Relaxed crystal structures

Ba12Pd5Cu (C2/m), relaxed in r2SCAN+rVV10:
{"group": "C2/m", "cell": {"a": 7.924, "b": 13.726, "c": 15.219, "beta": 79.96}, "sites": [["Ba", "4i", 0.1994, 0, 0.3842], ["Ba", "4i", 0.3723, 0, 0.8844], ["Ba", "8j", 0.1284, 0.1666, 0.114], ["Ba", "8j", 0.2086, 0.3303, 0.3841], ["Pd", "2a", 0, 0, 0], ["Pd", "4g", 0, 0.3339, 0], ["Pd", "4h", 0, 0.1667, 0.5], ["Cu", "2d", 0, 0.5, 0.5]]}

Pd3CuGa (Cmcm), relaxed in r2SCAN+rVV10:
{"group": "Cmcm", "cell": {"a": 4.099, "b": 16.345, "c": 4.105}, "sites": [["Pd", "4c", 0, 0.059, 0.25], ["Pd", "4c", 0, 0.2499, 0.25], ["Pd", "4c", 0, 0.4415, 0.25], ["Cu", "4c", 0, 0.6517, 0.25], ["Ga", "4c", 0, 0.8493, 0.25]]}

Pd2Cu5 (C2/c), relaxed in r2SCAN+rVV10:
{"group": "C2/c", "cell": {"a": 11.596, "b": 4.429, "c": 6.756, "beta": 93.03}, "sites": [["Pd", "8f", 0.0758, 0.1808, 0.1044], ["Cu", "4e", 0, 0.6749, 0.25], ["Cu", "8f", 0.1486, 0.3266, 0.4634], ["Cu", "8f", 0.2132, 0.1751, 0.8158]]}

Pd2Cu5 (Cmmm), relaxed in r2SCAN+rVV10:
{"group": "Cmmm", "cell": {"a": 3.687, "b": 25.854, "c": 3.63}, "sites": [["Cu", "2b", 0.5, 0, 0], ["Cu", "2d", 0, 0, 0.5], ["Pd", "4i", 0, 0.0708, 0], ["Pd", "4i", 0, 0.2116, 0], ["Cu", "4i", 0, 0.3587, 0], ["Cu", "4j", 0, 0.4293, 0.5], ["Cu", "4j", 0, 0.1417, 0.5], ["Cu", "4j", 0, 0.2875, 0.5]]}

Pd2CuAl4 (P4/mmm), relaxed in r2SCAN+rVV10:
{"group": "P4/mmm", "cell": {"a": 4.199, "c": 5.956}, "sites": [["Pd", "1a", 0, 0, 0], ["Pd", "1d", 0.5, 0.5, 0.5], ["Cu", "1b", 0, 0, 0.5], ["Al", "4i", 0, 0.5, 0.2408]]}

Pd2CuAl4 (R-3m), relaxed in r2SCAN+rVV10:
{"group": "R-3m", "cell": {"a": 4.211, "c": 20.458}, "sites": [["Cu", "3a", 0, 0, 0], ["Pd", "6c", 0, 0, 0.2515], ["Al", "6c", 0, 0, 0.1284], ["Al", "6c", 0, 0, 0.3797]]}

Pd5Cu3 (Cmmm), relaxed in r2SCAN+rVV10:
{"group": "Cmmm", "cell": {"a": 7.381, "b": 7.693, "c": 3.815}, "sites": [["Pd", "2a", 0, 0, 0], ["Pd", "4e", 0.25, 0.25, 0], ["Pd", "4h", 0.2639, 0, 0.5], ["Cu", "2b", 0.5, 0, 0], ["Cu", "4j", 0, 0.2453, 0.5]]}

La3Pd2Cu9 (Immm), relaxed in r2SCAN+rVV10:
{"group": "Immm", "cell": {"a": 4.215, "b": 8.922, "c": 12.617}, "sites": [["La", "2a", 0, 0, 0], ["La", "4i", 0, 0, 0.3048], ["Pd", "4h", 0, 0.1978, 0.5], ["Cu", "2d", 0.5, 0, 0.5], ["Cu", "8l", 0, 0.2783, 0.1222], ["Cu", "8l", 0, 0.3526, 0.324]]}
